Relaxed structures: Zr3In on amorphous SiO2

The learned potential PET-MAD made the oxide and the electrode by melting and quenching. DFT then relaxed the atoms toward forces of 0.1 eV/Å.

A periodic stack of oxide and electrode (In13O68Si34Zr38), relaxed in r2SCAN:
153
Lattice="10.5 0 0 0 10.5 0 0 0 26.0278" pbc="T T T"
Si 5.171 1.431 0.017
O 3.772 2.201 0.149
O 1.476 6.076 0.111
Si 1.955 7.634 0.114
O 8.088 3.683 0.193
O 4.871 10.334 0.18
O 6.225 8.09 0.292
O 8.581 9.37 0.453
Si 4.764 8.769 0.624
Si 2.511 2.961 0.785
O 6.288 1.876 1.089
Si 7.58 8.324 1.171
O 1.425 8.558 1.336
Si 7.628 2.726 1.442
O 1.617 1.93 1.632
O 8.426 6.97 1.568
O 3.068 4.132 1.754
O 8.802 1.675 1.867
O 4.515 8.649 2.225
O 7.087 8.806 2.631
O 7.197 3.69 2.673
O 10.197 9.937 2.744
Si 1.204 9.263 2.811
Si 9.43 0.845 3.145
Si 1.661 1.613 3.222
Si 8.546 6.695 3.161
O 2.136 0.042 3.266
Si 5.625 9.016 3.348
Si 3.236 4.169 3.37
O 5.639 0.072 3.653
O 4.802 4.334 3.727
O 9.562 5.499 3.722
O 0.144 1.729 3.793
O 1.643 8.069 3.825
O 2.623 2.736 3.916
O 2.432 5.465 3.905
O 7.111 6.411 3.883
Si 6.257 3.667 4.006
O 8.218 0.638 4.19
O 9.306 7.787 4.166
O 6.02 2.218 4.572
Si 6.668 0.772 4.691
Si 2.102 6.811 4.743
O 5.373 8.306 4.74
Si 9.805 6.481 5.063
O 7.032 4.3 5.269
Si 7.144 5.879 5.449
O 0.778 6.503 5.675
O 3.329 7.133 5.712
O 8.605 6.203 6.143
Si 4.834 7.64 6.131
O 6.555 0.262 6.201
O 5.878 6.371 6.285
Zr 6.654 0.539 8.151
In 8.559 2.76 8.476
In 5.066 8.464 8.562
In 2.759 5.591 8.869
In 8.254 8.622 8.999
Zr 3.749 2.531 9.082
Zr 2.476 10.123 9.138
Zr 0.864 3.503 9.317
Zr 0.681 7.862 9.267
Zr 10.213 0.357 9.372
Zr 8.638 5.581 9.677
In 5.522 5.667 10.107
Zr 6.289 2.927 10.678
Zr 4.609 0.174 10.766
In 7.817 0.386 10.999
Zr 3.372 7.636 10.983
In 1.751 1.515 11.355
Zr 0.686 5.852 11.435
Zr 6.307 8.323 11.351
Zr 9.351 3.073 11.468
Zr 3.343 4.036 11.655
Zr 1.363 9.158 12.033
Zr 9.222 8.105 12.066
Zr 7.562 5.53 12.408
Zr 9.822 0.532 13.262
Zr 4.818 6.098 13.436
Zr 6.525 0.487 13.628
In 5.697 3.302 13.559
In 4.161 8.998 13.603
Zr 1.101 3.346 13.655
Zr 3.362 1.359 14.112
Zr 1.962 6.648 14.151
Zr 7.085 8.013 14.326
Zr 8.617 2.926 14.429
Zr 9.671 5.825 14.433
In 10.073 8.706 15.059
Zr 3.506 4.372 15.552
Zr 6.89 5.265 15.741
Zr 2.229 9.479 16.044
Zr 0.342 1.362 16.087
Zr 8.057 0.412 16.254
Zr 5.769 2.365 16.346
Zr 4.516 7.144 16.303
Zr 5.045 10.128 16.252
Zr 0.645 4.327 16.61
Zr 2.876 1.952 17.22
Zr 1.367 6.989 17.165
In 7.288 8.118 17.334
In 8.638 3.046 17.61
In 9.138 6.082 17.892
Zr 10.148 9.299 17.934
O 3.102 2.251 19.804
O 4.393 4.813 19.811
O 2.936 9.958 19.87
O 7.608 0.661 20.045
O 4.657 7.593 19.969
O 9.751 9.521 20.236
O 5.554 2.518 20.423
Si 4.164 3.353 20.502
Si 4.21 9.094 20.473
O 5.322 10.292 20.463
Si 2.68 0.887 20.641
Si 6.226 1.11 20.793
Si 4.65 6.138 20.759
O 1.081 0.969 20.886
Si 8.327 10.065 20.985
Si 0.137 10.305 21.445
O 7.298 9.001 21.648
O 5.981 5.758 21.665
O 3.38 6.177 21.782
O 3.57 3.626 22.001
O 3.772 8.82 22.019
O 9.257 0.326 22.126
O 3.505 0.881 22.061
O 6.745 1.275 22.331
O 0.916 9.323 22.437
Si 3.333 4.989 22.894
Si 3.879 10.087 23.023
Si 6.669 8.867 23.18
Si 6.042 5.886 23.323
O 5.97 7.478 23.498
O 5.436 9.926 23.523
O 8.071 3.112 23.65
O 1.933 5.069 23.68
Si 7.141 1.799 23.814
O 4.659 5.179 23.848
O 8.035 8.965 24.031
Si 1.191 9.487 24.037
O 2.697 10.14 24.15
O 7.333 5.417 24.192
O 5.727 1.945 24.596
Si 8.395 4.284 24.736
O 9.938 4.85 24.715
O 1.268 8.061 24.733
O 10.407 10.231 24.702
O 8.031 0.873 24.804
Si 1.047 4.924 25.05
Si 8.819 9.993 25.007
O 1.525 3.522 25.675
O 3.562 7.908 25.981

A periodic stack of oxide and electrode (In13O68Si34Zr38), relaxed in r2SCAN:
153
Lattice="10.5 0 0 0 10.5 0 0 0 26.9902" pbc="T T T"
O 1.379 6.247 0.149
O 3.731 0.441 0.218
O 2.703 3.989 0.76
O 5.387 8.985 0.968
Si 6.779 8.203 1.171
O 10.079 7.941 1.325
Si 4.336 10.112 1.443
Si 0.547 6.653 1.491
O 7.91 9.274 1.581
O 10.211 5.299 1.834
O 1.703 1.756 2.093
O 3.078 9.288 2.055
O 10.123 0.005 2.201
Si 2.494 3.2 2.19
Si 9.363 9.073 2.264
O 5.084 0.692 2.376
O 6.607 7.084 2.365
O 1.548 7.152 2.682
O 9.925 2.695 2.831
Si 0.321 1.311 2.868
O 3.899 2.938 2.926
Si 10.461 4.232 3.044
O 4.071 7.002 3.047
Si 2.825 8.046 3.06
O 1.583 4.122 3.164
Si 5.545 7.396 3.546
Si 4.745 1.716 3.577
O 9.154 8.511 3.778
O 5.633 9.03 3.903
O 6.059 2.377 4.235
O 9.82 4.947 4.3
O 0.631 0.836 4.395
O 2.726 8.768 4.514
O 3.858 0.835 4.642
O 5.798 7.036 5.14
O 7.406 4.549 5.294
Si 8.955 8.396 5.395
Si 3.318 10.008 5.377
Si 6.873 2.992 5.51
Si 5.935 8.662 5.492
Si 8.907 5.151 5.607
O 8.243 2.129 5.76
O 8.964 6.805 5.84
Si 0.502 0.288 5.926
O 7.471 8.991 5.863
O 10.082 9.419 6.012
O 4.625 9.376 6.283
O 2.079 10.409 6.368
O 9.586 4.168 6.736
O 5.951 2.831 6.826
O 10.483 1.505 6.862
Si 9.175 2.547 7.107
Zr 6.705 2.295 8.6
Zr 3.835 9.415 8.735
In 0.44 6.064 8.76
In 6.978 9.817 9.022
In 6.512 5.248 9.105
Zr 3.377 6.465 9.448
In 1.072 8.733 9.861
In 9.336 0.685 9.981
Zr 8.603 7.507 10.04
Zr 2.296 1.221 10.127
Zr 8.981 4.213 10.231
Zr 5.658 7.601 10.537
In 1.794 4.202 10.624
Zr 5.159 0.687 10.997
Zr 4.736 3.763 11.031
Zr 3.348 9.024 11.812
Zr 0.035 6.305 12.023
Zr 7.402 2.318 12.078
Zr 0.175 2.1 12.18
Zr 7.693 9.447 12.194
Zr 7.165 5.646 12.449
Zr 3.638 6.151 12.581
Zr 0.329 9.604 12.754
In 3.099 1.544 12.995
Zr 9.247 3.885 13.849
Zr 1.893 4.285 13.807
In 5.697 7.944 13.838
In 5.828 0.644 14.034
In 5.152 3.966 14.22
In 1.425 7.267 14.395
Zr 8.868 7.771 14.44
Zr 8.931 0.447 14.694
Zr 3.303 9.592 14.845
Zr 0.966 1.895 15.07
Zr 6.884 5.961 15.934
Zr 7.333 2.575 15.995
Zr 3.827 6.796 16.06
Zr 10.086 5.355 16.177
Zr 3.918 1.71 16.284
Zr 0.694 9.518 16.283
Zr 6.224 9.403 16.502
In 2.206 4.197 16.984
Zr 10.191 2.548 17.599
Zr 8.771 7.628 17.573
Zr 5.11 4.035 17.681
Zr 3.538 9.45 17.737
Zr 8.668 0.163 17.755
In 1.417 7.067 17.9
Zr 7.858 4.511 18.373
Zr 5.966 1.325 18.57
Zr 5.662 6.835 18.654
O 0.282 3.128 19.762
O 4.663 6.495 20.477
O 8.682 4.457 20.664
O 5.129 1.206 20.754
O 2.522 2.13 20.763
Si 7.643 5.877 20.757
O 0.382 0.614 20.983
Si 0.932 2.124 20.952
O 4.503 3.911 21.041
Si 10.257 4.232 20.962
O 0.416 8.354 21.061
Si 4.017 2.423 21.265
O 0.427 5.67 21.325
O 8.665 6.966 21.459
Si 4.969 5.405 21.601
Si 10.234 7.069 21.811
O 6.575 5.404 21.919
Si 0.392 9.764 21.887
O 0.329 3.161 22.079
Si 5.084 0.551 22.319
O 4.309 9.634 22.388
O 9.494 9.716 22.74
O 4.129 1.814 22.79
O 1.71 9.778 22.827
O 4.208 5.521 23.034
O 6.463 0.537 23.145
O 10.341 7.402 23.43
Si 3.105 9.257 23.452
O 3.06 7.696 23.841
Si 9.386 8.628 23.979
O 0.123 1.628 24.271
Si 3.978 6.438 24.339
O 7.96 7.926 24.273
Si 6.569 0.539 24.791
O 5.418 7.056 24.81
O 3.436 10.08 24.784
O 8.059 1.049 25.207
O 9.831 9.604 25.229
Si 9.667 0.743 25.316
O 5.3 1.401 25.346
Si 6.674 7.965 25.268
O 6.291 9.539 25.316
O 2.575 1.933 25.462
Si 1 2.307 25.527
O 3.24 5.54 25.496
Si 3.775 0.874 25.678
O 1.046 3.925 25.748
Si 2.113 4.922 26.525
O 10.493 1.456 26.577
O 7.117 7.485 26.752

A periodic stack of oxide and electrode (In13O68Si34Zr38), relaxed in r2SCAN:
153
Lattice="10.5 0 0 0 10.5 0 0 0 26.5516" pbc="T T T"
Si 1.61 9.577 0.055
O 1.593 5.578 0.453
Si 0.45 6.74 0.581
O 4.115 4.649 0.743
O 1.2 8.158 0.654
Si 4.264 3.014 0.815
O 5.979 8.429 0.913
Si 1.556 1.725 1.249
O 1.819 0.126 1.261
O 2.918 2.507 1.532
O 5.546 2.39 1.566
O 9.997 6.692 1.878
O 6.812 0.039 2.284
O 0.499 2.142 2.361
Si 6.483 8.931 2.379
O 7.807 8.035 2.74
Si 5.914 1.339 2.76
Si 9.019 7.034 3.12
O 4.576 0.709 3.388
O 5.285 8.726 3.46
O 8.539 5.549 3.615
Si 0.045 2.151 3.891
O 6.61 2.18 3.93
O 9.041 1.625 3.99
O 10.477 3.727 4.351
O 9.835 7.681 4.386
Si 4.544 9.892 4.361
O 2.933 9.809 4.629
O 0.973 1.183 4.778
Si 9.171 4.594 4.756
Si 7.807 2.022 5.012
O 1.469 6.463 5.303
Si 2.213 0.469 5.518
O 8.082 3.636 5.461
O 2.952 4.155 5.631
Si 0.002 6.995 5.701
O 5.299 10.018 5.774
O 3.209 1.611 6.006
O 9.599 5.611 5.986
Si 2.71 5.698 6.043
O 4.06 6.556 6.002
O 5.292 2.961 6.612
Si 3.646 3.046 6.702
O 1.698 10.142 6.848
In 8.167 0.457 6.998
O 10.329 7.817 7.09
O 2.281 5.735 7.672
Zr 5.41 9.986 7.794
Zr 8.491 4.834 7.934
Zr 4.267 7.122 7.935
Si 2.797 9.236 7.967
Zr 8.311 7.972 8.126
Zr 6.162 2.507 8.332
Zr 0.329 10.168 8.522
Zr 9.688 2.528 8.624
Zr 1.095 7.154 8.982
Zr 2.858 4.267 9.168
In 3.332 1.357 9.516
Zr 6.125 5.424 9.611
Zr 8.104 0.055 9.822
In 0.154 4.622 10.331
In 6.074 8.305 10.367
Zr 2.768 9.173 10.657
Zr 8.799 6.787 10.827
Zr 7.833 3.617 10.892
Zr 0.566 1.652 10.973
Zr 3.858 6.365 11.092
Zr 5.823 0.669 11.245
Zr 10.357 9.238 11.409
Zr 4.89 3.512 11.646
Zr 1.245 6.65 12.287
In 2.069 3.794 12.592
In 8.524 1.306 12.676
Zr 3.362 1.024 12.777
Zr 6.667 6.014 12.842
Zr 7.794 8.929 13.047
Zr 9.521 4.311 13.235
Zr 4.63 8.72 13.152
In 1.727 9.217 13.719
Zr 0.659 1.553 14.078
Zr 3.878 5.673 14.11
Zr 6.518 3.444 14.308
Zr 6.174 0.399 14.419
Zr 9.914 7.394 14.556
Zr 3.541 2.852 15.347
Zr 0.869 4.875 15.394
Zr 5.912 7.613 15.508
In 8.767 1.95 15.819
Zr 3.667 10.303 15.793
In 8.246 5.302 15.922
Zr 2.311 7.497 16.08
In 8.106 9.384 16.418
Zr 0.493 9.907 16.353
Zr 5.147 5.046 16.689
In 5.854 1.919 16.942
In 1.306 2.186 17.043
Zr 10.047 7.302 17.628
In 7.091 6.977 18.196
O 7.963 1.459 19.07
O 10.314 2.67 19.437
O 10.498 10.393 19.549
Si 9.54 1.244 19.634
O 0.375 7.666 19.882
O 0.973 5.019 20.079
Si 7.378 1.268 20.625
Si 0.22 3.667 20.64
Si 0.237 9.181 20.633
O 6.416 10.463 20.558
Si 1.057 6.452 20.835
O 8.934 1.168 21.169
O 2.564 6.944 21.165
O 4.344 8.932 21.435
O 9.411 9.039 21.516
O 1.629 9.318 21.481
O 6.641 2.328 21.613
O 1.176 2.789 21.615
O 9.473 4.202 21.564
Si 5.69 9.741 21.83
Si 2.907 8.358 21.918
O 0.22 6.357 22.225
O 6.871 8.764 22.411
O 5.256 0.466 22.824
Si 8.429 9.104 22.79
Si 9.912 5.082 22.877
Si 5.902 1.965 23.029
Si 1.087 2.733 23.236
O 4.892 3.178 23.355
O 8.4 0.052 23.481
O 2.99 8.109 23.514
O 0.463 4.165 23.711
O 0.171 1.555 23.824
O 2.539 2.388 23.802
O 8.711 5.565 23.839
O 9.057 8.108 23.868
O 6.814 1.836 24.364
Si 3.733 3.198 24.489
Si 8.769 6.866 24.835
Si 7.797 0.657 24.856
O 3.135 4.642 24.899
O 5.25 8.496 24.865
Si 3.67 8.233 24.985
Si 0.007 1.165 25.384
O 7.411 7.206 25.639
O 0.438 10.121 25.623
O 7.204 9.928 25.712
O 8.949 1.34 25.753
O 4.279 2.476 25.828
O 10.018 6.644 25.817
O 2.976 9.464 25.755
O 3.529 6.929 25.915
Si 6.467 8.508 25.932
O 0.929 2.101 26.339
Si 3.073 5.448 26.318

A periodic stack of oxide and electrode (In13O68Si34Zr38), relaxed in r2SCAN:
153
Lattice="10.5 0 0 0 10.5 0 0 0 26.6514" pbc="T T T"
Si 1.612 2.151 0.001
Si 7.641 3.964 0.091
O 3.708 8.594 0.103
O 6.305 4.86 0.178
O 0.291 2.788 0.686
O 8.93 4.69 0.749
Si 4.824 5.254 0.697
O 7.455 2.567 0.875
O 8.204 8.598 0.868
O 2.885 2.116 0.955
Si 10.281 4.126 1.439
O 0.95 5.242 1.378
O 4.828 6.664 1.489
Si 3.798 7.911 1.596
O 4.319 4.126 1.726
O 5.265 1.627 1.894
Si 3.967 2.587 2.038
O 2.34 7.367 2.05
O 10.113 9.944 2.005
O 10.165 7.344 2.234
Si 9.177 8.619 2.16
Si 6.754 2.134 2.256
Si 1.036 6.498 2.413
O 4.347 8.996 2.659
O 7.656 1.014 2.995
O 1.273 1.29 3.006
O 10.013 3.848 3.025
O 6.582 3.401 3.282
Si 0.371 10.494 3.303
O 8.298 8.83 3.497
O 3.453 2.488 3.568
O 1.081 5.776 3.89
O 1.253 9.304 3.933
Si 4.746 9.046 4.238
Si 2.112 1.923 4.26
Si 0.324 4.388 4.335
O 9.849 0.467 4.467
Si 8.374 1.04 4.467
O 8.218 6.51 4.462
O 5.988 8.056 4.489
Si 7.596 7.991 4.697
O 5.079 0.042 4.766
O 1.321 3.216 4.863
Si 6.888 3.308 4.877
O 8.344 2.575 4.974
O 3.45 8.668 5.123
O 2.328 0.709 5.336
Si 2.068 9.531 5.354
O 7.476 0.271 5.56
O 5.798 2.365 5.628
O 6.995 4.69 5.642
O 9.809 4.74 5.575
Si 8.346 5.621 5.828
Si 5.967 0.768 5.901
O 7.931 8.329 6.235
In 1.121 7.933 7.136
O 5.757 0.528 7.488
Zr 9.817 4.931 7.898
Zr 8.421 7.597 8.05
In 2.107 3.544 8.339
In 4.084 6.329 8.354
In 9.763 2.015 8.683
In 6.692 4.915 8.965
Zr 4.899 1.816 9.056
Zr 7.261 10.447 9.051
In 3.098 9.16 9.245
Zr 10.372 9.72 9.283
Zr 1.309 6.454 9.562
In 6.195 7.711 10.191
Zr 2.377 1.3 10.578
In 0.237 3.806 10.739
Zr 3.726 4.423 10.737
Zr 8.968 6.142 10.742
Zr 7.505 2.599 10.787
Zr 5.041 10.167 11.394
Zr 1.266 8.884 11.594
Zr 3.564 7.198 11.686
Zr 8.511 8.906 11.698
Zr 10.104 1.006 11.88
Zr 6.404 5.291 12.243
Zr 4.737 2.433 12.438
Zr 0.827 6.191 12.682
Zr 1.747 3.041 13.121
Zr 9.106 3.83 13.324
Zr 2.726 0.177 13.549
Zr 7.435 0.469 13.488
Zr 5.89 8.211 13.613
Zr 3.874 5.17 13.958
Zr 8.7 6.708 14.228
In 10.361 9.422 14.293
Zr 6.457 3.301 14.649
Zr 2.669 7.874 14.718
Zr 10.455 1.835 15.285
Zr 0.853 4.894 15.276
Zr 5.173 0.354 15.379
Zr 3.32 2.637 15.55
Zr 6.11 6.072 15.895
Zr 7.655 8.888 16.041
Zr 2.194 10.295 16.54
In 7.689 1.466 16.637
Zr 8.683 4.436 16.577
Zr 0.071 7.469 16.613
Zr 3.084 5.74 17.02
In 4.686 8.44 17.046
Zr 5.472 3.552 17.355
In 9.868 10.334 17.542
In 1.278 3.101 17.64
O 5.203 3.722 19.576
O 7.76 2.992 20.475
O 2.887 2.075 20.625
O 0.061 3.186 20.634
Si 3.98 3.315 20.712
Si 6.399 3.831 20.815
O 2.732 4.393 20.9
Si 1.646 3.124 21.12
O 6.769 5.354 21.199
O 9.399 0.963 21.321
Si 9.155 2.564 21.27
O 8.821 7.039 21.38
O 0.305 9.153 21.434
O 5.22 3.234 21.821
Si 7.581 6.349 22.201
Si 9.857 8.009 22.168
Si 10.019 10.347 22.309
O 1.455 2.829 22.695
O 8.799 3.014 22.769
O 6.662 7.513 22.858
O 8.973 9.217 22.893
O 0.186 7.106 23.223
O 8.206 5.481 23.405
O 0.274 0.496 23.594
O 2.482 4.917 23.797
Si 1.416 3.728 24.024
Si 8.857 4.11 23.95
Si 6.287 8.283 24.236
O 4.937 9.251 24.227
O 10.416 4.278 24.302
O 3.248 7.308 24.41
Si 0.385 7.433 24.814
O 1.098 8.883 24.921
Si 2.731 5.92 25.028
O 7.399 9.122 24.993
Si 0.443 10.344 25.099
O 7.987 3.62 25.199
O 1.956 2.986 25.323
Si 4.258 8.194 25.29
O 5.639 7.27 25.36
O 9.433 7.532 25.508
O 1.256 6.325 25.588
O 9.513 10.189 25.817
Si 8.618 8.858 25.981
O 1.368 0.665 26.101
O 3.719 5.338 26.151

A periodic stack of oxide and electrode (In13O68Si34Zr38), relaxed in r2SCAN:
153
Lattice="10.5 0 0 0 10.5 0 0 0 26.1949" pbc="T T T"
Si 1.266 5.904 0.187
O 1.892 1.709 0.371
Si 0.912 3.008 0.595
O 5.357 7.978 0.696
O 7.829 9.884 0.797
O 1.329 9.672 0.87
O 1.376 4.493 1.005
Si 6.02 5.004 1.289
O 0.978 7.059 1.271
O 7.331 5.997 1.611
O 10.316 2.569 1.732
O 4.635 5.742 1.7
Si 1.63 8.409 1.841
Si 4.608 7.359 1.979
O 3.187 8.082 2.08
Si 7.964 9.821 2.407
O 6.513 3.969 2.491
Si 7.671 5.06 2.926
O 9.435 10.284 2.939
O 6.731 0.186 3.039
O 7.874 8.316 3.026
O 9.176 4.559 3.054
Si 9.915 3.124 3.2
O 1.015 8.741 3.29
O 5.377 7.645 3.383
Si 6.86 7.556 4.013
Si 0.107 9.867 3.976
O 8.965 2.155 4.051
O 0.776 3.347 4.056
O 7.29 5.968 4.238
O 3.15 2.252 4.295
O 1.046 0.682 4.354
Si 6.269 0.712 4.506
O 5.703 2.232 4.504
Si 1.625 2.179 4.766
O 5.165 10.229 5.248
Si 4.36 2.716 5.293
O 7.564 0.591 5.475
O 7.036 8.052 5.548
O 10.185 9.342 5.465
Si 8.893 1.584 5.645
O 4.123 4.231 5.735
O 1.493 2.255 6.395
O 8.343 2.988 6.39
Si 3.937 0.015 6.523
O 4.264 1.708 6.608
Zr 0.69 0.279 6.8
Zr 6.97 6.225 6.904
Zr 9.306 8.15 7.082
Zr 6.225 9.229 7.161
Si 6.787 3.587 7.335
Zr 9.31 4.748 7.324
Zr 4.351 5.106 7.57
In 1.041 6.458 8.018
O 7.237 0.308 8.147
Zr 3.316 8.691 8.293
Zr 1.327 3.211 8.357
Zr 5.57 1.502 8.566
Zr 8.751 2.003 8.609
Zr 5.644 7.272 9.621
Zr 0.364 9.159 9.587
In 2.701 0.793 9.716
In 7.04 4.467 9.75
Zr 8.688 6.918 9.844
Zr 7.923 9.926 9.949
In 3.891 3.471 9.991
Zr 2.741 6.326 10.373
Zr 10.108 4.42 10.459
Zr 0.036 1.452 11.087
Zr 5.179 9.97 11.172
Zr 7.327 2.047 11.502
Zr 2.169 9.187 12.005
Zr 1.93 3.781 12.234
Zr 0.272 6.852 12.153
Zr 5.063 4.838 12.263
Zr 4.213 1.649 12.611
Zr 6.474 7.757 12.579
Zr 9.59 9.644 12.664
Zr 8.119 5.237 12.761
Zr 3.392 6.71 13.366
Zr 6.93 0.196 13.924
Zr 9.622 2.696 13.956
Zr 1.65 1.018 14.147
In 6.52 3.146 14.247
Zr 4.25 9.372 14.29
Zr 3.441 3.742 14.831
Zr 1.118 8.216 14.772
In 0.699 5.191 14.869
In 8.706 7.504 14.88
Zr 6.002 6.147 15.073
In 9.774 10.446 15.678
Zr 4.55 1.217 15.981
In 3.438 7.062 16.429
In 6.338 8.831 16.412
In 7.839 1.863 16.646
Zr 0.763 2.66 16.651
Zr 8.604 4.841 16.669
In 2.278 9.964 16.809
In 5.626 3.884 17.044
O 8.166 5.18 18.584
Si 0.487 4.276 18.833
O 1.413 2.764 19.044
O 1.375 5.686 19.079
O 9.952 4.133 20.123
Si 8.476 4.846 20.126
O 2.559 0.437 20.296
O 2.497 8.084 20.338
Si 1.612 1.809 20.394
Si 1.954 6.492 20.394
O 0.13 1.056 20.602
O 9.692 8.635 20.645
O 7.354 3.921 20.877
O 3.133 5.469 20.889
O 8.593 6.245 20.937
Si 2.42 9.526 21.16
Si 10.122 10.111 21.255
O 0.71 6.56 21.419
O 2.297 2.909 21.473
Si 9.733 7.223 21.508
O 4.856 3.555 21.76
Si 3.341 4.165 21.853
O 1.002 9.639 21.983
O 8.748 10.446 22.019
Si 6.445 3.36 22.098
O 6.839 1.787 22.408
O 3.455 9.625 22.412
Si 8.109 0.997 23.041
O 9.463 7.34 23.101
O 3.156 4.9 23.33
O 9.308 2.056 23.385
O 6.769 4.146 23.469
O 2.502 7.619 23.719
Si 2.95 9.197 23.904
Si 3.293 6.262 24.217
O 7.852 0.216 24.455
O 4.84 6.731 24.481
Si 9.35 6.886 24.646
O 1.875 10.224 24.589
O 6.746 8.509 24.844
Si 7.369 4.377 24.939
O 8.169 5.787 24.892
O 4.209 9.24 24.918
Si 9.565 2.26 24.964
O 0.16 6.124 25.227
O 0.273 3.264 25.312
Si 5.279 8.085 25.281
O 9.184 8.334 25.401
Si 7.954 9.404 25.439
O 8.231 3.078 25.473
O 10.157 0.831 25.612
O 2.719 5.989 25.697
Si 1.207 0.334 25.944
O 6.107 4.475 25.98

A periodic stack of oxide and electrode (In13O68Si34Zr38), relaxed in r2SCAN:
153
Lattice="10.5 0 0 0 10.5 0 0 0 25.0147" pbc="T T T"
O 9.016 2.664 0.201
Si 6.61 4.972 0.255
Si 3.862 6.061 0.37
O 5.318 9.807 0.538
O 7.889 9.99 0.603
Si 4.024 0.312 0.689
O 3 4.709 0.681
Si 0.294 7.257 0.677
O 0.664 5.678 0.773
O 5.36 5.766 0.848
O 9.17 7.329 0.762
O 0.921 2.965 1.063
O 2.745 9.916 1.097
O 3.367 7.342 1.188
O 7.809 5.029 1.343
Si 1.549 4.456 1.357
Si 9.933 2.405 1.503
O 4.171 1.459 1.837
O 9.747 0.821 1.949
Si 8.419 6.42 1.873
O 1.035 8.111 1.864
Si 2.607 8.547 1.921
Si 8.244 0.121 2.066
O 7.323 1.41 2.384
O 7.188 7.211 2.546
O 9.456 3.361 2.719
O 9.606 6.219 2.944
O 1.617 4.505 2.982
O 5.66 3.292 3.159
Si 4.456 2.135 3.293
O 7.928 9.563 3.296
O 3.328 8.863 3.371
Si 6.761 2.164 3.701
O 3.42 6.381 3.812
Si 7.287 8.146 3.855
O 3.073 2.572 4.023
O 5.49 1.219 4.239
Si 9.424 3.415 4.338
Si 1.858 3.614 4.322
Si 4.094 7.801 4.357
O 5.714 8.105 4.442
Si 9.656 6.393 4.543
O 8.017 2.593 4.67
O 0.441 2.887 4.748
O 0.709 6.783 4.945
O 8.431 7.469 4.864
O 9.277 4.88 5.041
Si 2.296 6.316 5.054
O 2.256 4.732 5.459
O 3.218 7.541 5.809
In 4.546 0.383 7.737
In 1.463 3.495 8.634
Zr 6.293 5.787 8.665
Zr 3.628 8.245 8.725
Zr 4.389 3.108 8.793
In 6.749 9.236 8.808
Zr 6.85 2.117 8.876
In 8.928 4.199 9.191
In 0.552 8.841 9.22
Zr 9.127 0.536 9.565
Zr 2.236 0.666 9.941
Zr 0.542 6.033 10.104
Zr 3.501 5.572 10.172
Zr 8.534 7.323 10.19
Zr 5.113 0.215 10.991
Zr 5.656 7.441 11.116
Zr 6.241 4.364 11.185
Zr 0.599 2.731 11.342
Zr 2.505 8.264 11.543
Zr 3.792 2.814 11.812
In 7.955 1.934 11.9
Zr 10.425 10.305 12.232
Zr 9.203 4.629 12.515
Zr 7.636 9.495 12.504
In 10.094 7.397 12.748
Zr 1.75 5.153 12.852
Zr 2.658 0.628 13.091
Zr 4.274 5.956 13.724
Zr 5.717 1.265 13.793
In 4.822 8.915 13.778
Zr 7.229 6.899 14.122
Zr 6.897 4.02 14.236
In 0.678 2.892 14.33
Zr 1.927 7.957 14.526
Zr 8.632 1.447 14.85
Zr 3.657 3.082 14.951
Zr 9.963 5.619 15.341
Zr 9.189 8.778 15.316
Zr 0.884 0.171 15.55
Zr 2.288 5.413 16.156
In 3.704 0.31 16.416
In 6.093 2.232 16.601
In 5.349 5.167 16.62
Zr 6.569 9.587 16.625
Zr 4.161 7.896 16.683
In 8.586 3.586 16.988
Zr 0.616 7.849 17.225
Zr 1.216 2.513 17.289
Zr 7.895 6.73 17.375
Zr 9.121 0.458 17.767
Zr 0.173 5.083 18.365
O 7.068 0.504 18.625
O 1.993 1.957 19.343
Si 6.688 8.529 19.353
O 6.714 6.831 19.542
Si 0.186 1.847 19.733
O 9.031 1.372 19.85
O 4.43 2.473 19.903
Si 7.426 1.342 19.975
O 6.928 2.874 20.043
O 1.469 5.475 20.143
O 5.577 9.126 20.512
Si 3.058 1.964 20.567
O 0.082 3.361 20.603
O 5.32 4.877 20.563
O 7.914 8.873 20.564
Si 5.533 3.295 20.733
O 0.604 0.746 20.936
Si 6.36 6.052 20.922
Si 1.312 4.169 21.265
O 6.936 0.674 21.369
Si 1.679 6.544 21.418
O 3.181 7.057 21.374
O 3.433 0.691 21.494
O 7.735 5.415 21.506
O 2.525 3.166 21.553
O 0.698 7.797 21.592
Si 6.8 9.564 21.559
O 5.672 7.019 22.034
O 5.393 2.921 22.312
Si 0.293 0.463 22.479
O 1.345 5.302 22.458
Si 4.201 7.446 22.571
O 9.764 9.719 22.755
O 7.872 2.731 22.87
O 9.056 7.153 22.89
Si 10.277 8.178 22.896
O 3.939 9.011 22.947
Si 3.211 10.475 22.929
Si 8.416 5.691 22.952
O 10.36 1.887 23.144
O 6.778 9.285 23.188
O 1.626 10.369 23.164
O 9.507 4.54 23.367
Si 6.403 2.559 23.511
Si 9.254 2.951 23.645
O 3.849 6.484 23.823
O 7.2 5.759 23.997
O 6.369 1.113 24.148
O 3.733 0.863 24.196
O 0.66 7.892 24.241
Si 6.62 10.11 24.601
O 6.149 3.518 24.788
